Relaxed structures from a DFT study of O on N's site in BN (F-43m)

They can include metastable forms and reference structures, such as a clean host or a free molecule. Learned potentials proposed many of the starting structures, and made any amorphous part.

A periodic cell (108 B, 107 N and 1 O atoms, net moment 1 μB), relaxed in HSE06:
216
Lattice="0 10.8294 0 -10.8294 0 0 0 0 10.8294" pbc="T T T"
B -10.82 0.036 0.036
B -7.205 0.008 0.007
B -9.017 1.82 0.007
B -5.409 1.807 0.001
B -1.801 1.803 0.003
B -7.217 3.615 0.001
B -3.609 3.609 0
B 0 3.612 0.001
B -5.416 5.416 0
B -7.222 7.224 0.003
B -8.988 9.034 0.036
B -5.412 9.024 0.001
N -9.92 0.921 0.921
N -6.311 0.907 0.906
N -2.704 0.901 0.901
N -8.118 2.714 0.906
N -4.51 2.708 0.903
N -0.901 2.708 0.904
N -9.927 4.514 0.902
N -6.317 4.515 0.903
N -2.708 4.511 0.902
N -8.123 6.321 0.901
N -4.514 6.317 0.902
N -0.902 6.318 0.9
N -9.924 8.14 0.891
N -6.317 8.124 0.904
N -2.706 8.122 0.9
N -8.103 9.933 0.921
N -4.51 9.927 0.902
N -0.885 9.93 0.891
B -9.017 0.008 1.819
B -5.409 0.001 1.807
B -1.801 0.003 1.802
B -10.828 1.816 1.816
B -7.215 1.809 1.809
B -3.607 1.805 1.805
B -9.023 3.615 1.807
B -5.413 3.612 1.805
B -1.805 3.611 1.804
B -7.219 5.417 1.805
B -3.61 5.415 1.803
B -0.001 5.416 1.802
B -9.021 7.224 1.802
B -5.414 7.219 1.804
B -1.804 7.22 1.8
B -10.826 9.028 1.803
B -7.209 9.026 1.815
B -3.608 9.023 1.802
N -8.118 0.907 2.713
N -4.51 0.903 2.708
N -0.901 0.904 2.708
N -9.925 2.712 2.712
N -6.315 2.709 2.709
N -2.707 2.707 2.707
N -8.121 4.515 2.708
N -4.512 4.512 2.707
N -0.902 4.512 2.705
N -9.927 6.321 2.702
N -6.317 6.318 2.707
N -2.708 6.317 2.704
N -8.12 8.124 2.708
N -4.512 8.122 2.705
N -0.9 8.124 2.702
N -9.924 9.93 2.709
N -6.312 9.929 2.712
N -2.704 9.927 2.702
B -7.217 0.001 3.615
B -3.609 0 3.608
B 0 0.001 3.612
B -9.023 1.808 3.615
B -5.413 1.806 3.611
B -1.805 1.805 3.611
B -7.219 3.612 3.611
B -3.609 3.61 3.609
B 0 3.611 3.61
B -9.024 5.416 3.608
B -5.415 5.415 3.609
B -1.806 5.414 3.607
B -7.22 7.219 3.611
B -3.611 7.219 3.607
B 0 7.22 3.607
B -9.023 9.024 3.612
B -5.414 9.025 3.61
B -1.805 9.024 3.607
N -9.927 0.902 4.514
N -6.317 0.903 4.515
N -2.708 0.902 4.511
N -8.121 2.708 4.515
N -4.512 2.707 4.512
N -0.902 2.705 4.512
N -9.927 4.509 4.509
N -6.317 4.512 4.512
N -2.708 4.51 4.51
N -8.122 6.317 4.511
N -4.514 6.316 4.51
N -0.904 6.313 4.505
N -9.927 8.121 4.509
N -6.319 8.122 4.512
N -2.711 8.121 4.505
N -8.122 9.927 4.514
N -4.516 9.927 4.509
N -0.903 9.927 4.509
B -5.416 0 5.415
B -7.219 1.805 5.417
B -3.61 1.804 5.414
B -0.001 1.802 5.416
B -9.024 3.609 5.415
B -5.415 3.61 5.415
B -1.806 3.607 5.413
B -7.221 5.415 5.414
B -3.611 5.413 5.413
B -0.001 5.408 5.407
B -9.028 7.216 5.413
B -5.417 7.219 5.413
B -1.808 7.217 5.405
B -7.222 9.023 5.416
B -3.617 9.024 5.407
B -0.005 9.02 5.409
B -9.027 10.827 5.417
B -1.808 10.826 5.413
N -8.123 0.901 6.321
N -4.514 0.902 6.317
N -0.902 0.9 6.318
N -9.927 2.702 6.321
N -6.317 2.707 6.318
N -2.708 2.704 6.317
N -8.122 4.511 6.317
N -4.514 4.51 6.316
N -0.904 4.505 6.313
N -9.93 6.303 6.303
N -6.32 6.317 6.317
N -2.711 6.314 6.313
N -8.125 8.122 6.318
N -4.519 8.12 6.313
N -0.909 8.116 6.298
N -9.93 9.924 6.319
N -6.322 9.927 6.321
N -2.722 9.924 6.303
B -7.222 0.003 7.223
B -9.021 1.803 7.223
B -5.413 1.805 7.219
B -1.804 1.801 7.22
B -7.22 3.611 7.219
B -3.611 3.607 7.218
B 0 3.607 7.219
B -9.028 5.413 7.216
B -5.417 5.414 7.218
B -1.808 5.406 7.216
B -7.224 7.22 7.22
B -3.619 7.217 7.216
B -0.011 7.207 7.207
B -9.031 9.02 7.223
B -5.417 9.024 7.219
B -1.817 9.013 7.207
B -3.612 10.826 7.216
B -0.005 10.823 7.223
N -9.924 0.89 8.14
N -6.317 0.904 8.124
N -2.706 0.9 8.122
N -8.121 2.708 8.124
N -4.513 2.705 8.122
N -0.9 2.702 8.124
N -9.927 4.509 8.121
N -6.319 4.512 8.122
N -2.711 4.506 8.12
N -8.125 6.318 8.122
N -4.519 6.313 8.12
N -0.908 6.298 8.116
N -9.925 8.094 8.094
N -6.322 8.124 8.124
N -2.727 8.116 8.116
N -8.134 9.93 8.14
N -4.515 9.927 8.121
N -0.93 9.929 8.094
B -0.235 8.79 8.788
B -8.989 0.036 9.034
B -5.412 0.001 9.024
B -10.826 1.804 9.028
B -7.209 1.816 9.026
B -3.608 1.802 9.023
B -9.023 3.612 9.024
B -5.414 3.611 9.024
B -1.805 3.607 9.024
B -7.222 5.416 9.023
B -3.616 5.408 9.023
B -0.004 5.409 9.019
B -9.031 7.224 9.02
B -5.417 7.22 9.024
B -1.817 7.207 9.013
B -7.221 9.028 9.028
B -3.615 9.02 9.019
B -1.801 10.823 9.02
N -8.103 0.921 9.933
N -4.51 0.902 9.927
N -0.885 0.89 9.93
N -9.924 2.709 9.93
N -6.312 2.712 9.929
N -2.704 2.702 9.927
N -8.122 4.514 9.927
N -4.516 4.509 9.927
N -0.903 4.509 9.927
N -9.93 6.319 9.924
N -6.322 6.321 9.927
N -2.721 6.303 9.924
N -8.134 8.14 9.93
N -4.515 8.121 9.927
N -0.93 8.095 9.929
N -6.315 9.93 9.93
N -2.705 9.924 9.924
O -9.81 10.043 10.044
B -9.026 5.418 10.827
B -1.808 5.413 10.826
B -3.611 7.216 10.826
B -0.004 7.224 10.822
B -1.801 9.02 10.822
B -3.607 10.827 10.827

The perfect supercell (108 B and 108 N atoms), relaxed in HSE06:
216
Lattice="0 10.8294 0 -10.8294 0 0 0 0 10.8294" pbc="T T T"
B -7.22 0 0
B -3.61 0 0
B 0 0 0
B -9.025 1.805 0
B -5.415 1.805 0
B -1.805 1.805 0
B -7.22 3.61 0
B -3.61 3.61 0
B 0 3.61 0
B -9.025 5.415 0
B -5.415 5.415 0
B -1.805 5.415 0
B -7.22 7.22 0
B -3.61 7.22 0
B 0 7.22 0
B -9.025 9.025 0
B -5.415 9.025 0
B -1.805 9.025 0
N -9.927 0.902 0.902
N -6.317 0.902 0.902
N -2.707 0.902 0.902
N -8.122 2.707 0.902
N -4.512 2.707 0.902
N -0.902 2.707 0.902
N -9.927 4.512 0.902
N -6.317 4.512 0.902
N -2.707 4.512 0.902
N -8.122 6.317 0.902
N -4.512 6.317 0.902
N -0.902 6.317 0.902
N -9.927 8.122 0.902
N -6.317 8.122 0.902
N -2.707 8.122 0.902
N -8.122 9.927 0.902
N -4.512 9.927 0.902
N -0.902 9.927 0.902
B -9.025 0 1.805
B -5.415 0 1.805
B -1.805 0 1.805
B -7.22 1.805 1.805
B -3.61 1.805 1.805
B 0 1.805 1.805
B -9.025 3.61 1.805
B -5.415 3.61 1.805
B -1.805 3.61 1.805
B -7.22 5.415 1.805
B -3.61 5.415 1.805
B 0 5.415 1.805
B -9.025 7.22 1.805
B -5.415 7.22 1.805
B -1.805 7.22 1.805
B -7.22 9.025 1.805
B -3.61 9.025 1.805
B 0 9.025 1.805
N -8.122 0.902 2.707
N -4.512 0.902 2.707
N -0.902 0.902 2.707
N -9.927 2.707 2.707
N -6.317 2.707 2.707
N -2.707 2.707 2.707
N -8.122 4.512 2.707
N -4.512 4.512 2.707
N -0.902 4.512 2.707
N -9.927 6.317 2.707
N -6.317 6.317 2.707
N -2.707 6.317 2.707
N -8.122 8.122 2.707
N -4.512 8.122 2.707
N -0.902 8.122 2.707
N -9.927 9.927 2.707
N -6.317 9.927 2.707
N -2.707 9.927 2.707
B -7.22 0 3.61
B -3.61 0 3.61
B 0 0 3.61
B -9.025 1.805 3.61
B -5.415 1.805 3.61
B -1.805 1.805 3.61
B -7.22 3.61 3.61
B -3.61 3.61 3.61
B 0 3.61 3.61
B -9.025 5.415 3.61
B -5.415 5.415 3.61
B -1.805 5.415 3.61
B -7.22 7.22 3.61
B -3.61 7.22 3.61
B 0 7.22 3.61
B -9.025 9.025 3.61
B -5.415 9.025 3.61
B -1.805 9.025 3.61
N -9.927 0.902 4.512
N -6.317 0.902 4.512
N -2.707 0.902 4.512
N -8.122 2.707 4.512
N -4.512 2.707 4.512
N -0.902 2.707 4.512
N -9.927 4.512 4.512
N -6.317 4.512 4.512
N -2.707 4.512 4.512
N -8.122 6.317 4.512
N -4.512 6.317 4.512
N -0.902 6.317 4.512
N -9.927 8.122 4.512
N -6.317 8.122 4.512
N -2.707 8.122 4.512
N -8.122 9.927 4.512
N -4.512 9.927 4.512
N -0.902 9.927 4.512
B -9.025 0 5.415
B -5.415 0 5.415
B -1.805 0 5.415
B -7.22 1.805 5.415
B -3.61 1.805 5.415
B 0 1.805 5.415
B -9.025 3.61 5.415
B -5.415 3.61 5.415
B -1.805 3.61 5.415
B -7.22 5.415 5.415
B -3.61 5.415 5.415
B 0 5.415 5.415
B -9.025 7.22 5.415
B -5.415 7.22 5.415
B -1.805 7.22 5.415
B -7.22 9.025 5.415
B -3.61 9.025 5.415
B 0 9.025 5.415
N -8.122 0.902 6.317
N -4.512 0.902 6.317
N -0.902 0.902 6.317
N -9.927 2.707 6.317
N -6.317 2.707 6.317
N -2.707 2.707 6.317
N -8.122 4.512 6.317
N -4.512 4.512 6.317
N -0.902 4.512 6.317
N -9.927 6.317 6.317
N -6.317 6.317 6.317
N -2.707 6.317 6.317
N -8.122 8.122 6.317
N -4.512 8.122 6.317
N -0.902 8.122 6.317
N -9.927 9.927 6.317
N -6.317 9.927 6.317
N -2.707 9.927 6.317
B -7.22 0 7.22
B -3.61 0 7.22
B 0 0 7.22
B -9.025 1.805 7.22
B -5.415 1.805 7.22
B -1.805 1.805 7.22
B -7.22 3.61 7.22
B -3.61 3.61 7.22
B 0 3.61 7.22
B -9.025 5.415 7.22
B -5.415 5.415 7.22
B -1.805 5.415 7.22
B -7.22 7.22 7.22
B -3.61 7.22 7.22
B 0 7.22 7.22
B -9.025 9.025 7.22
B -5.415 9.025 7.22
B -1.805 9.025 7.22
N -9.927 0.902 8.122
N -6.317 0.902 8.122
N -2.707 0.902 8.122
N -8.122 2.707 8.122
N -4.512 2.707 8.122
N -0.902 2.707 8.122
N -9.927 4.512 8.122
N -6.317 4.512 8.122
N -2.707 4.512 8.122
N -8.122 6.317 8.122
N -4.512 6.317 8.122
N -0.902 6.317 8.122
N -9.927 8.122 8.122
N -6.317 8.122 8.122
N -2.707 8.122 8.122
N -8.122 9.927 8.122
N -4.512 9.927 8.122
N -0.902 9.927 8.122
B -9.025 0 9.025
B -5.415 0 9.025
B -1.805 0 9.025
B -7.22 1.805 9.025
B -3.61 1.805 9.025
B 0 1.805 9.025
B -9.025 3.61 9.025
B -5.415 3.61 9.025
B -1.805 3.61 9.025
B -7.22 5.415 9.025
B -3.61 5.415 9.025
B 0 5.415 9.025
B -9.025 7.22 9.025
B -5.415 7.22 9.025
B -1.805 7.22 9.025
B -7.22 9.025 9.025
B -3.61 9.025 9.025
B 0 9.025 9.025
N -8.122 0.902 9.927
N -4.512 0.902 9.927
N -0.902 0.902 9.927
N -9.927 2.707 9.927
N -6.317 2.707 9.927
N -2.707 2.707 9.927
N -8.122 4.512 9.927
N -4.512 4.512 9.927
N -0.902 4.512 9.927
N -9.927 6.317 9.927
N -6.317 6.317 9.927
N -2.707 6.317 9.927
N -8.122 8.122 9.927
N -4.512 8.122 9.927
N -0.902 8.122 9.927
N -9.927 9.927 9.927
N -6.317 9.927 9.927
N -2.707 9.927 9.927

A periodic cell (108 B, 107 N and 1 O atoms, charge +1), relaxed in HSE06:
216
Lattice="0 10.8294 0 -10.8294 0 0 0 0 10.8294" pbc="T T T"
B -3.613 0.001 0.001
B -0.046 0.046 0.046
B -5.414 1.805 -0.001
B -1.813 1.813 0.006
B -7.219 3.61 -0.001
B -3.611 3.611 0.001
B -0.001 3.613 0.001
B -9.023 5.411 0.001
B -5.413 5.414 0.001
B -1.805 5.414 -0.001
B -7.211 7.212 0.006
B -3.61 7.219 -0.001
B -8.978 8.978 0.046
B -5.411 9.023 0.001
N -9.93 0.896 0.896
N -6.32 0.9 0.9
N -2.708 0.903 0.903
N -8.125 2.704 0.9
N -4.513 2.707 0.902
N -0.903 2.708 0.903
N -9.927 4.512 0.902
N -6.318 4.511 0.902
N -2.707 4.513 0.902
N -8.121 6.316 0.903
N -4.511 6.318 0.902
N -0.9 6.32 0.9
N -9.924 8.128 0.896
N -6.316 8.121 0.903
N -2.704 8.124 0.9
N -8.128 9.924 0.896
N -4.512 9.927 0.902
N -0.896 9.93 0.896
B -5.414 0 1.805
B -1.813 0.007 1.812
B -7.22 1.805 1.804
B -3.613 1.807 1.807
B -0.007 1.813 1.812
B -9.025 3.61 1.805
B -5.415 3.61 1.805
B -1.807 3.613 1.807
B -7.217 5.412 1.807
B -3.609 5.415 1.805
B 0.001 5.414 1.805
B -9.017 7.212 1.812
B -5.412 7.217 1.807
B -1.804 7.22 1.804
B -10.827 9.027 1.812
B -7.211 9.018 1.812
B -3.61 9.025 1.805
B -9.026 10.828 1.812
N -8.124 0.9 2.704
N -4.513 0.902 2.707
N -0.903 0.903 2.708
N -9.928 2.706 2.706
N -6.318 2.706 2.706
N -2.708 2.708 2.708
N -8.122 4.511 2.707
N -4.512 4.512 2.707
N -0.902 4.513 2.707
N -9.926 6.318 2.706
N -6.316 6.317 2.708
N -2.706 6.318 2.706
N -8.121 8.121 2.708
N -4.511 8.122 2.707
N -0.9 8.124 2.704
N -9.927 9.927 2.707
N -6.318 9.926 2.706
N -2.706 9.928 2.706
B -7.219 0 3.61
B -3.611 0.001 3.61
B -0.001 0.001 3.613
B -9.025 1.805 3.61
B -5.415 1.806 3.609
B -1.807 1.807 3.612
B -7.219 3.61 3.609
B -3.61 3.611 3.61
B -0.001 3.611 3.61
B -9.023 5.414 3.61
B -5.414 5.414 3.61
B -1.805 5.415 3.609
B -7.217 7.217 3.612
B -3.609 7.219 3.609
B 0.001 7.219 3.61
B -9.023 9.023 3.613
B -5.413 9.024 3.61
B -1.805 9.025 3.61
N -9.927 0.902 4.512
N -6.318 0.902 4.511
N -2.707 0.902 4.513
N -8.122 2.707 4.511
N -4.512 2.707 4.512
N -0.902 2.707 4.513
N -9.927 4.512 4.512
N -6.317 4.512 4.512
N -2.707 4.512 4.512
N -8.122 6.318 4.513
N -4.512 6.317 4.512
N -0.902 6.318 4.511
N -9.927 8.122 4.512
N -6.317 8.122 4.513
N -2.707 8.122 4.511
N -8.122 9.927 4.512
N -4.512 9.927 4.512
N -0.902 9.927 4.512
B -9.023 0.002 5.411
B -5.413 0.001 5.413
B -1.805 0 5.414
B -7.217 1.808 5.411
B -3.609 1.806 5.414
B 0.001 1.806 5.414
B -9.023 3.611 5.413
B -5.414 3.611 5.413
B -1.805 3.61 5.414
B -7.219 5.415 5.414
B -3.61 5.414 5.413
B -0.001 5.414 5.413
B -9.025 7.219 5.414
B -5.415 7.219 5.414
B -1.807 7.217 5.411
B -7.219 9.025 5.414
B -3.611 9.024 5.413
B -0.001 9.023 5.411
N -8.121 0.903 6.316
N -4.511 0.902 6.317
N -0.9 0.9 6.32
N -9.926 2.706 6.318
N -6.316 2.708 6.316
N -2.706 2.706 6.318
N -8.122 4.513 6.317
N -4.512 4.512 6.317
N -0.902 4.511 6.317
N -9.928 6.318 6.318
N -6.318 6.319 6.318
N -2.708 6.317 6.316
N -8.124 8.125 6.32
N -4.513 8.122 6.317
N -0.903 8.121 6.316
N -9.927 9.927 6.316
N -6.318 9.928 6.318
N -2.706 9.926 6.318
B -7.211 0.007 7.211
B -3.61 0 7.219
B -9.017 1.813 7.211
B -5.411 1.808 7.217
B -1.804 1.805 7.219
B -7.217 3.613 7.217
B -3.609 3.61 7.218
B 0.001 3.61 7.219
B -9.025 5.414 7.219
B -5.415 5.415 7.218
B -1.807 5.412 7.217
B -7.22 7.22 7.219
B -3.613 7.217 7.217
B -0.007 7.212 7.211
B -9.026 9.027 7.211
B -5.414 9.025 7.219
B -1.813 9.018 7.211
B -10.827 10.828 7.211
N -9.924 0.897 8.128
N -6.316 0.903 8.121
N -2.704 0.9 8.124
N -8.121 2.708 8.121
N -4.511 2.707 8.122
N -0.9 2.704 8.124
N -9.927 4.512 8.122
N -6.317 4.513 8.122
N -2.707 4.511 8.122
N -8.124 6.32 8.124
N -4.513 6.318 8.122
N -0.903 6.316 8.121
N -9.93 8.128 8.128
N -6.32 8.124 8.124
N -2.708 8.121 8.121
N -8.128 9.93 8.128
N -4.512 9.927 8.122
N -0.896 9.924 8.128
B -8.978 0.047 8.977
B -5.411 0.002 9.023
B -10.827 1.813 9.026
B -7.211 1.813 9.017
B -3.61 1.806 9.024
B -9.023 3.613 9.023
B -5.413 3.611 9.023
B -1.805 3.61 9.024
B -7.219 5.414 9.024
B -3.611 5.414 9.023
B -0.001 5.411 9.023
B -9.026 7.212 9.026
B -5.414 7.219 9.024
B -1.813 7.212 9.017
B -7.212 9.027 9.026
B -3.613 9.023 9.023
B -0.046 8.978 8.978
B -1.812 10.828 9.026
N -8.128 0.897 9.924
N -4.512 0.902 9.927
N -0.896 0.897 9.929
N -9.927 2.708 9.927
N -6.318 2.706 9.926
N -2.706 2.706 9.927
N -8.122 4.512 9.927
N -4.512 4.512 9.927
N -0.902 4.512 9.927
N -9.927 6.317 9.927
N -6.318 6.318 9.927
N -2.706 6.318 9.926
N -8.128 8.128 9.929
N -4.512 8.122 9.927
N -0.896 8.128 9.924
O -9.927 9.927 9.927
N -6.317 9.927 9.927
N -2.708 9.927 9.927
B -9.026 1.813 10.827
B -10.827 7.212 10.827
B -1.813 9.027 10.827
B -7.212 10.827 10.827

A periodic cell (108 B, 107 N and 1 O atoms, charge -1), relaxed in HSE06:
216
Lattice="0 10.8294 0 -10.8294 0 0 0 0 10.8294" pbc="T T T"
B -3.609 0.004 -0.001
B -5.414 1.805 0.001
B -1.811 1.816 0
B -10.825 3.619 0.008
B -7.219 3.61 0
B -3.608 3.611 0.001
B -9.016 5.416 0.012
B -1.798 5.418 0.009
B -3.604 7.22 -0.001
B -0.004 7.228 0.011
B -5.399 9.021 0.003
B -7.222 10.825 0.004
B -8.687 8.678 0.346
N -9.929 0.891 0.884
N -6.312 0.906 0.9
N -2.708 0.908 0.9
N -8.123 2.703 0.899
N -4.51 2.707 0.902
N -0.903 2.707 0.902
N -9.925 4.512 0.907
N -6.309 4.504 0.902
N -2.706 4.509 0.903
N -8.076 6.279 0.871
N -4.5 6.311 0.902
N -0.907 6.315 0.905
N -10.008 8.134 0.89
N -6.264 8.12 0.904
N -2.704 8.125 0.899
N -4.502 9.933 0.901
N -0.903 9.939 0.884
N -8.08 9.957 0.932
B -8.726 7.522 1.502
B -5.405 0.004 1.81
B -1.804 0.005 1.799
B -7.219 1.804 1.803
B -3.61 1.807 1.806
B -0.001 1.804 1.802
B -9.025 3.616 1.806
B -5.414 3.609 1.804
B -1.807 3.608 1.812
B -10.814 5.428 1.844
B -7.225 5.409 1.805
B -3.604 5.413 1.806
B -5.398 7.219 1.805
B -1.796 7.218 1.806
B -7.193 9.026 1.815
B -3.604 9.025 1.804
B -0.004 9.014 1.796
B -9.015 10.82 1.798
N -8.12 0.903 2.707
N -4.506 0.908 2.708
N -0.901 0.901 2.704
N -9.928 2.702 2.705
N -6.317 2.706 2.708
N -2.711 2.702 2.709
N -8.125 4.507 2.709
N -4.511 4.51 2.709
N -0.922 4.49 2.713
N -6.314 6.316 2.708
N -2.706 6.314 2.71
N -4.5 8.122 2.713
N -0.907 8.119 2.709
N -8.076 8.154 2.745
N -9.923 9.921 2.701
N -6.28 9.942 2.724
N -2.702 9.928 2.705
N -9.997 6.238 2.786
B -3.606 0 3.609
B -9.023 1.804 3.607
B -5.415 1.806 3.609
B -1.805 1.803 3.609
B -7.227 3.614 3.607
B -3.611 3.609 3.611
B -0.005 3.608 3.614
B -9.062 5.424 3.6
B -5.417 5.416 3.608
B -1.804 5.409 3.615
B -10.814 7.18 3.596
B -7.225 7.219 3.615
B -3.604 7.218 3.611
B -9.016 9.012 3.608
B -5.404 9.028 3.616
B -1.798 9.015 3.606
B -10.824 10.822 3.603
B -7.21 10.828 3.609
N -9.927 0.901 4.51
N -6.315 0.905 4.515
N -2.707 0.901 4.512
N -8.123 2.705 4.514
N -4.514 2.707 4.514
N -0.907 2.7 4.515
N -9.932 4.489 4.535
N -6.319 4.512 4.513
N -2.713 4.507 4.517
N -8.125 6.315 4.517
N -4.511 6.316 4.514
N -0.922 6.311 4.534
N -9.925 8.117 4.512
N -6.309 8.123 4.52
N -2.706 8.121 4.516
N -8.118 9.931 4.516
N -4.505 9.928 4.518
N -0.901 9.925 4.509
B -9.022 0 5.41
B -5.414 0.001 5.415
B -7.22 1.807 5.412
B -3.611 1.805 5.413
B -0.001 1.804 5.411
B -9.031 3.608 5.417
B -5.418 3.611 5.413
B -1.807 3.609 5.416
B -7.227 5.417 5.41
B -3.611 5.413 5.415
B -0.005 5.41 5.416
B -9.025 7.218 5.409
B -5.414 7.22 5.415
B -1.807 7.212 5.417
B -10.825 9.016 5.405
B -7.219 9.024 5.415
B -3.608 9.023 5.413
B -1.804 10.827 5.409
N -8.123 0.905 6.316
N -4.513 0.903 6.317
N -0.906 0.903 6.313
N -9.929 2.705 6.319
N -6.318 2.707 6.317
N -2.71 2.706 6.318
N -8.123 4.51 6.319
N -4.514 4.511 6.318
N -0.907 4.509 6.324
N -9.928 6.319 6.323
N -6.317 6.317 6.318
N -2.711 6.316 6.322
N -8.123 8.125 6.321
N -4.51 8.123 6.318
N -0.903 8.122 6.317
N -9.928 9.929 6.314
N -6.319 9.929 6.321
N -2.709 9.928 6.313
B -7.223 0.003 7.22
B -3.612 0 7.216
B -0.005 0.004 7.205
B -9.026 1.813 7.211
B -5.417 1.806 7.218
B -1.807 1.807 7.217
B -7.22 3.612 7.218
B -3.611 3.611 7.219
B -0.001 3.613 7.22
B -9.023 5.417 7.22
B -5.415 5.415 7.218
B -1.805 5.415 7.221
B -7.219 7.221 7.221
B -3.61 7.218 7.217
B -0.001 7.223 7.221
B -9.027 9.028 7.218
B -5.414 9.023 7.219
B -1.811 9.024 7.208
N -9.932 0.919 8.105
N -6.32 0.902 8.122
N -2.712 0.906 8.118
N -8.123 2.708 8.119
N -4.513 2.707 8.121
N -0.906 2.711 8.121
N -9.927 4.514 8.124
N -6.315 4.509 8.119
N -2.707 4.512 8.123
N -8.12 6.317 8.121
N -4.506 6.316 8.117
N -0.901 6.32 8.123
N -9.929 8.14 8.133
N -6.312 8.124 8.118
N -2.708 8.124 8.116
N -8.138 9.933 8.13
N -4.512 9.929 8.12
N -0.918 9.933 8.104
B -9.036 0.028 8.996
B -1.816 0.007 9.017
B -7.223 1.804 9.021
B -3.612 1.808 9.024
B -0.005 1.819 9.02
B -9.022 3.614 9.025
B -5.414 3.609 9.023
B -1.804 3.615 9.027
B -10.824 5.421 9.031
B -7.21 5.415 9.026
B -3.606 5.415 9.024
B -9.015 7.226 9.034
B -5.405 7.215 9.02
B -1.804 7.225 9.02
B -7.222 9.02 9.028
B -3.609 9.025 9.02
B -0.029 9.035 8.996
B -5.417 10.827 9.026
O -10.037 10.042 9.812
N -8.138 0.894 9.921
N -4.512 0.904 9.925
N -0.918 0.92 9.921
N -9.928 2.711 9.925
N -6.319 2.703 9.924
N -2.709 2.711 9.926
N -8.118 4.509 9.923
N -4.505 4.506 9.925
N -0.901 4.515 9.929
N -9.923 6.323 9.932
N -6.28 6.301 9.912
N -2.702 6.319 9.925
N -8.08 8.092 9.896
N -4.502 8.123 9.92
N -0.903 8.14 9.914
N -6.315 9.926 9.928
N -2.71 9.933 9.921
B -0.029 0.028 10.819
B -9.027 1.806 10.826
B -5.404 5.409 10.826
B -7.194 7.21 10.827
B -1.806 9.03 10.824
